Relaxed crystal structures

K5AlTe4 (Pmmn), relaxed in r2SCAN+rVV10:
{"group": "Pmmn", "origin": 2, "cell": {"a": 10.026, "b": 10.622, "c": 8.275}, "sites": [["Al", "2a", 0.25, 0.25, 0.2181], ["K", "2b", 0.25, 0.75, 0.8555], ["K", "8g", 0.99, 0.9444, 0.2645], ["Te", "4e", 0.25, 0.0459, 0.0327], ["Te", "4f", 0.0304, 0.25, 0.3975]]}

Ba5Te4Se (I4/m), relaxed in r2SCAN+rVV10:
{"group": "I4/m", "cell": {"a": 10.961, "c": 6.948}, "sites": [["Se", "2a", 0, 0, 0], ["Te", "8h", 0.1998, 0.403, 0], ["Ba", "2b", 0, 0, 0.5], ["Ba", "8h", 0.2902, 0.0963, 0]]}

Ra5Te4Se (I4/m), relaxed in r2SCAN+rVV10:
{"group": "I4/m", "cell": {"a": 11.275, "c": 7.145}, "sites": [["Se", "2a", 0, 0, 0], ["Te", "8h", 0.1998, 0.4031, 0], ["Ra", "2b", 0, 0, 0.5], ["Ra", "8h", 0.2903, 0.0962, 0]]}

RaTe (P63/mmc), relaxed in r2SCAN+rVV10:
{"group": "P6_3/mmc", "cell": {"a": 6.091, "c": 7.168}, "sites": [["Ra", "2c", "1/3", "2/3", 0.25], ["Te", "2d", "1/3", "2/3", 0.75]]}

Ra5Te4Se (I4/m), relaxed in r2SCAN:
{"group": "I4/m", "cell": {"a": 11.353, "c": 7.195}, "sites": [["Se", "2a", 0, 0, 0], ["Te", "8h", 0.2, 0.4028, 0], ["Ra", "2b", 0, 0, 0.5], ["Ra", "8h", 0.2904, 0.096, 0]]}
